Relaxed structures from a DFT study of N on O's site in amorphous In-Ga-Zn oxide (In:Ga:Zn = 4:2:3)

They can include metastable forms and reference structures, such as a clean host or a free molecule. Learned potentials proposed many of the starting structures, and made any amorphous part.

A periodic cell (Ga16In32NO95Zn24, charge -1), relaxed in HSE06:
168
Lattice="12.9054 0 0 0 12.9054 0 0 0 12.9054" pbc="T T T"
O 9.501 1.619 0.099
O 11.137 4.1 0.103
Ga 11.345 5.934 0.101
O 11.162 8.889 0.084
O 11.79 11.946 0.076
O 8.673 10.517 0.343
O 0.222 6.556 0.447
O 2.531 4.275 0.597
In 8.904 8.34 0.73
In 0.257 8.733 0.787
In 6.38 10.49 0.781
In 11.327 0.929 0.857
O 6.662 1.055 0.867
O 5.2 6.138 0.948
N 6.804 8.399 0.983
O 0.546 1.264 1.092
Zn 6.235 2.95 1.149
O 9.947 6.539 1.132
O 3.438 1.802 1.333
O 2.27 9.023 1.339
In 10.645 10.66 1.301
Ga 3.14 12.883 1.387
Zn 8.373 0.552 1.513
Zn 1.629 2.856 1.509
O 7.966 3.832 1.497
O 4.647 11.843 1.464
Zn 3.895 5.016 1.878
O 9.99 12.505 2.053
O 12.556 10.197 2.183
In 6.342 7.024 2.481
O 5.213 3.736 2.637
Zn 0.812 6.096 2.553
O 9.624 9.162 2.615
O 7.03 11.294 2.682
O 12.003 5.357 2.755
O 2.704 6.175 2.889
O 11.521 1.723 3.024
Ga 8.456 3.294 3.113
Zn 2.463 8.298 3.062
Ga 5.433 12.047 3.13
Zn 4.204 2.103 3.19
In 10.138 6.258 3.209
O 2.426 12.863 3.155
In 0.595 0.954 3.418
O 8.567 1.443 3.389
O 1.128 3.077 3.374
O 8.1 6.461 3.486
O 0.535 7.837 3.527
In 11.941 3.621 3.825
In 8.134 9.905 3.797
O 5.5 0.783 3.895
Ga 12.862 10.437 3.924
In 10.241 0.205 4.009
O 9.849 4.159 3.958
O 6.365 8.654 4.029
O 4.303 10.991 4.128
O 12.28 12.204 4.198
O 5.442 6.005 4.371
O 7.268 3.412 4.593
Zn 7.091 1.399 4.691
Ga 5.477 4.136 4.668
Zn 3.473 6.323 4.733
O 3.867 3.15 4.806
O 3.244 8.284 4.844
Ga 2.879 11.991 4.756
O 9.093 11.485 4.933
Ga 12.467 7.722 5.062
O 11.824 9.466 5.093
O 1.472 10.739 5.072
O 10.972 6.663 5.183
In 7.234 7.116 5.265
In 4.97 9.433 5.33
O 1.155 1.184 5.48
In 1.904 3.376 5.497
O 12.754 3.892 5.714
Zn 8.861 4.077 5.692
O 8.514 8.795 5.774
O 10.813 0.742 5.93
O 2.492 5.387 6.07
In 10.155 10.082 6.239
In 12.613 12.617 6.286
O 3.498 12.673 6.313
O 6.345 10.837 6.373
O 8.319 5.744 6.46
In 2.106 9.248 6.499
Zn 7.86 12.06 6.469
O 7.923 1.146 6.617
O 5.806 4.1 6.623
O 0.669 7.694 6.6
O 9.992 3.241 6.98
In 9.982 6.757 7.067
O 6.269 7.63 7.077
O 3.949 9.815 7.084
Ga 9.763 1.456 7.214
Zn 2.351 1.01 7.271
Ga 1.685 6.281 7.44
O 11.558 11.125 7.433
Zn 4.71 11.598 7.361
Zn 6.902 2.603 7.521
In 11.918 3.853 7.566
O 2.531 2.985 7.65
O 10.572 8.53 7.664
In 7.269 9.412 7.659
O 8.766 10.903 7.777
Zn 4.319 3.654 7.863
O 0.724 0.009 7.999
In 6.681 5.671 7.955
O 0.578 5.173 8.412
O 1.314 9.889 8.413
O 10.862 5.499 8.542
In 12.244 9.314 8.49
O 2.796 7.141 8.62
O 10.389 0.785 8.801
O 5.459 2.183 8.793
O 7.765 3.908 8.775
Zn 10.231 11.591 8.944
O 3.006 0.549 9.11
O 12.644 2.64 9.056
O 8.186 6.711 9.136
O 5.433 11.957 9.106
O 5.187 4.925 9.191
Zn 12.385 0.764 9.388
In 1.939 11.726 9.35
Ga 4.736 0.668 9.58
In 1.6 3.317 9.587
Ga 12.298 5.987 9.768
O 0.004 7.701 9.754
O 6.891 9.461 9.767
In 9.246 5.026 9.968
Zn 3.93 6.119 10.02
In 1.991 8.508 10.079
O 11.191 10.027 10.141
In 6.484 3.359 10.383
Ga 7.38 7.758 10.432
O 3.154 10.342 10.387
O 10.194 3.259 10.524
Zn 5.188 10.571 10.513
O 9.475 12.116 10.646
O 0.439 12.406 10.64
O 2.956 4.401 10.711
In 9.534 1.248 10.849
O 7.46 1.544 10.86
O 0.143 4.672 10.98
O 5.937 6.901 11.131
Zn 10.806 8.356 11.114
O 10.897 6.34 11.151
In 8.335 10.593 11.204
O 4.744 1.068 11.393
O 1.792 2.056 11.413
Ga 11.804 3.328 11.431
O 2.924 7.161 11.439
O 8.784 8.462 11.404
Zn 12.316 10.903 11.483
O 7.958 4.641 11.611
O 11.997 1.526 11.679
O 0.929 9.555 11.818
O 6.557 11.63 11.834
Ga 6.407 0.566 12.037
Ga 0.867 0.606 12.144
In 1.754 5.605 12.117
In 3.581 2.768 12.161
O 5.496 3.611 12.275
Zn 6.359 5.426 12.433
O 4.771 9.706 12.379
In 2.789 10.26 12.597
Zn 5.19 7.855 12.703
Zn 9.177 3.627 12.899
O 2.194 12.259 12.876
